Relaxed structures: I4/mcm CuAl2(101) on Pmn21 TaIrTe4(001)

4 cells of CuAl2(101) on 2 of TaIrTe4(001), with [10-1] along [100]; the film is strained by +4.7% and −0.5% in the plane and −1.6% along its normal. The learned potential PET-MAD placed the film on the substrate, for up to three pairs of terminations. DFT then relaxed up to 6 Å on each side of the interface, with the rest of the substrate held and the rest of the film rigid, and the same atoms of each slab alone.

The strained slab of I4/mcm CuAl2(101) alone (56 Al and 28 Cu atoms), relaxed in r2SCAN+rVV10:
84
Lattice="7.6343 0 0 0 12.5387 0 0 0 25.6" pbc="T T F"
Al 2.551 0.455 6.995
Al 6.368 3.59 6.995
Al 2.551 6.725 6.995
Al 6.368 9.86 6.995
Cu 0.512 1.9 7.279
Cu 4.329 5.035 7.279
Cu 0.512 8.17 7.279
Cu 4.329 11.305 7.279
Al 5.828 0.862 7.69
Al 2.011 3.997 7.69
Al 5.828 7.132 7.69
Al 2.011 10.266 7.69
Al 4.37 2.931 8.755
Al 0.553 6.066 8.755
Al 4.37 9.2 8.755
Al 0.553 12.335 8.755
Cu 2.105 1.869 9.12
Cu 5.922 5.004 9.12
Cu 2.105 8.139 9.12
Cu 5.922 11.273 9.12
Al 7.407 2.899 9.49
Al 3.59 6.034 9.49
Al 7.407 9.168 9.49
Al 3.59 12.303 9.49
Al 5.969 0.834 10.607
Al 2.152 3.969 10.607
Al 5.969 7.104 10.607
Al 2.152 10.238 10.607
Cu 3.64 1.89 10.967
Cu 7.457 5.025 10.967
Cu 3.64 8.16 10.967
Cu 7.457 11.294 10.967
Al 1.27 0.873 11.301
Al 5.087 4.008 11.301
Al 1.27 7.143 11.301
Al 5.087 10.277 11.301
Al 7.496 2.912 12.444
Al 3.679 6.047 12.444
Al 7.496 9.181 12.444
Al 3.679 12.316 12.444
Cu 5.142 1.892 12.798
Cu 1.325 5.027 12.798
Cu 5.142 8.162 12.798
Cu 1.325 11.296 12.798
Al 2.785 2.904 13.158
Al 6.602 6.038 13.158
Al 2.785 9.173 13.158
Al 6.602 12.308 13.158
Al 1.393 0.843 14.273
Al 5.21 3.978 14.273
Al 1.393 7.113 14.273
Al 5.21 10.247 14.273
Cu 6.693 1.883 14.618
Cu 2.876 5.017 14.618
Cu 6.693 8.152 14.618
Cu 2.876 11.287 14.618
Al 4.344 0.838 14.983
Al 0.527 3.973 14.983
Al 4.344 7.108 14.983
Al 0.527 10.242 14.983
Al 2.923 2.918 16.06
Al 6.74 6.052 16.06
Al 2.923 9.187 16.06
Al 6.74 12.322 16.06
Cu 0.616 1.868 16.466
Cu 4.433 5.002 16.466
Cu 0.616 8.137 16.466
Cu 4.433 11.272 16.466
Al 5.999 2.951 16.823
Al 2.182 6.085 16.823
Al 5.999 9.22 16.823
Al 2.182 12.355 16.823
Al 4.577 0.841 17.916
Al 0.76 3.976 17.916
Al 4.577 7.111 17.916
Al 0.76 10.245 17.916
Cu 2.232 1.899 18.322
Cu 6.049 5.034 18.322
Cu 2.232 8.168 18.322
Cu 6.049 11.303 18.322
Al 0.167 0.433 18.542
Al 3.984 3.567 18.542
Al 0.167 6.702 18.542
Al 3.984 9.837 18.542
